Relaxed structures: I4/mmm NbPd3(112) on I4/mmm Pa(110)

2 cells of NbPd3(112) on 6 of Pa(110), with [1-10] along [1-13]; the film is strained by +0.1% and −1.5% in the plane and +0.7% along its normal. The learned potential PET-MAD placed the film on the substrate, for up to three pairs of terminations. DFT then relaxed up to 6 Å on each side of the interface, with the rest of the substrate held and the rest of the film rigid, and the same atoms of each slab alone.

The interface (12 Nb, 30 Pa and 36 Pd atoms), relaxed in r2SCAN+rVV10:
78
Lattice="4.7705 2.7655 0 -4.7705 8.2966 0 0 0 38.4" pbc="T T F"
Pa -1.589 2.764 6.69
Pa 1.591 2.764 6.69
Pa -3.179 5.53 6.69
Pa 0.001 5.53 6.69
Pa -4.769 8.295 6.69
Pa -1.589 8.295 6.69
Pa 0.001 2.76 9.453
Pa 3.181 2.76 9.453
Pa -1.589 5.526 9.453
Pa 1.591 5.526 9.453
Pa -3.179 8.291 9.453
Pa 0.001 8.291 9.453
Pa 0 0 12.215
Pa -1.59 2.765 12.215
Pa 1.59 2.765 12.215
Pa -3.18 5.531 12.215
Pa 0 5.531 12.215
Pa -1.59 8.297 12.215
Pa -0.007 2.787 14.967
Pa 3.177 2.787 14.993
Pa -1.604 5.546 15.008
Pa 1.582 5.542 14.974
Pa -3.193 8.319 15.002
Pa -0.008 8.306 14.993
Pa 1.672 2.747 17.72
Pa 0.016 5.499 17.743
Pa 3.152 5.535 17.691
Pa -1.547 8.328 17.735
Pa 1.588 8.292 17.717
Pa -0.01 0.019 17.757
Pd 0.859 3.315 20.271
Pd 3.354 4.616 20.274
Pd 1.028 6.069 20.261
Pd -1.423 7.367 20.296
Pd 0.926 8.864 20.311
Pd -1.459 10.166 20.276
Nb -1.457 4.671 20.439
Nb -3.764 8.812 20.356
Pd 1.705 1.946 22.593
Pd -0.681 3.282 22.62
Pd 4.1 3.303 22.617
Nb 1.716 4.694 22.579
Pd -0.65 6.074 22.628
Pd -3.035 7.446 22.628
Pd 1.703 7.471 22.621
Nb -0.695 8.858 22.593
Nb 0.099 1.962 24.9
Pd 2.487 3.347 24.882
Pd 0.103 4.724 24.88
Nb -2.281 6.113 24.9
Pd 2.483 6.108 24.879
Pd 0.099 7.499 24.895
Pd -2.285 8.884 24.875
Pd 0.104 10.259 24.881
Pd 0.866 0.627 27.151
Nb 3.252 2.01 27.151
Pd 0.869 3.394 27.153
Pd -1.519 4.776 27.151
Pd 3.251 4.775 27.152
Nb 0.867 6.158 27.151
Pd -1.517 7.542 27.153
Pd 0.865 8.924 27.152
Pd 1.636 2.045 29.411
Pd 4.026 3.43 29.411
Pd 1.627 4.826 29.427
Pd -0.749 6.193 29.411
Pd 1.641 7.578 29.411
Pd -0.758 8.975 29.427
Nb -0.741 3.411 29.515
Nb -3.126 7.559 29.515
Nb 2.395 3.488 31.526
Nb 0.01 7.636 31.526
Pd 0.039 4.817 31.696
Pd 2.424 6.204 31.697
Pd -2.347 8.965 31.696
Pd 0.039 10.353 31.697
Pd 0.023 2.08 31.757
Pd -2.362 6.229 31.757

The slab of I4/mmm Pa(110) alone (30 Pa atoms), relaxed in r2SCAN+rVV10:
30
Lattice="4.7705 2.7655 0 -4.7705 8.2966 0 0 0 25.6" pbc="T T F"
Pa -1.589 2.764 7.189
Pa 1.591 2.764 7.189
Pa -3.179 5.53 7.189
Pa 0.001 5.53 7.189
Pa -4.769 8.295 7.189
Pa -1.589 8.295 7.189
Pa 0.001 2.76 9.951
Pa 3.181 2.76 9.951
Pa -1.589 5.526 9.951
Pa 1.591 5.526 9.951
Pa -3.179 8.291 9.951
Pa 0.001 8.291 9.951
Pa 0 0 12.713
Pa -1.59 2.765 12.713
Pa 1.59 2.765 12.713
Pa -3.18 5.531 12.713
Pa 0 5.531 12.713
Pa -1.59 8.297 12.713
Pa -0.006 2.784 15.481
Pa 3.178 2.786 15.479
Pa -1.591 5.551 15.477
Pa 1.588 5.553 15.476
Pa -3.181 8.318 15.477
Pa 0.005 8.321 15.486
Pa -0.007 0.012 18.196
Pa 1.582 2.776 18.198
Pa -0.01 5.549 18.188
Pa 3.172 5.541 18.199
Pa -1.602 8.311 18.201
Pa 1.578 8.306 18.197

The strained slab of I4/mmm NbPd3(112) alone (12 Nb and 36 Pd atoms), relaxed in r2SCAN+rVV10:
48
Lattice="4.7705 2.7655 0 -4.7705 8.2966 0 0 0 25.6" pbc="T T F"
Pd 0.949 5.75 7.045
Pd -1.436 9.899 7.046
Pd 0.943 3.031 7.119
Pd 3.301 4.394 7.118
Pd -1.442 7.179 7.119
Pd 0.916 8.542 7.118
Nb -1.445 4.382 7.294
Nb -3.83 8.531 7.294
Nb 1.703 4.434 9.28
Nb -0.681 8.582 9.28
Pd 1.724 1.646 9.413
Pd -0.665 3.021 9.391
Pd 4.095 3.023 9.413
Pd -0.661 5.795 9.413
Pd -3.05 7.169 9.391
Pd 1.71 7.171 9.413
Nb 0.099 1.685 11.694
Pd 2.478 3.078 11.674
Pd 0.102 4.454 11.661
Nb -2.287 5.833 11.694
Pd 2.48 5.83 11.66
Pd 0.092 7.226 11.674
Pd -2.283 8.602 11.661
Pd 0.094 9.978 11.66
Pd 0.859 3.125 13.931
Pd -1.529 4.507 13.93
Pd 3.241 4.507 13.931
Nb 0.857 5.889 13.929
Pd -1.527 7.274 13.931
Pd -3.915 8.655 13.93
Pd 0.855 8.655 13.931
Nb -1.528 10.038 13.929
Pd 1.626 1.777 16.189
Pd 4.016 3.161 16.189
Pd 1.617 4.558 16.205
Pd -0.759 5.925 16.189
Pd 1.63 7.31 16.189
Pd -0.768 8.706 16.205
Nb -0.751 3.142 16.293
Nb -3.136 7.29 16.293
Nb 2.385 3.219 18.305
Nb 0 7.368 18.305
Pd 0.013 1.812 18.536
Pd 0.029 4.549 18.475
Pd 2.414 5.936 18.475
Pd -2.372 5.96 18.536
Pd -2.357 8.697 18.475
Pd 0.029 10.084 18.475
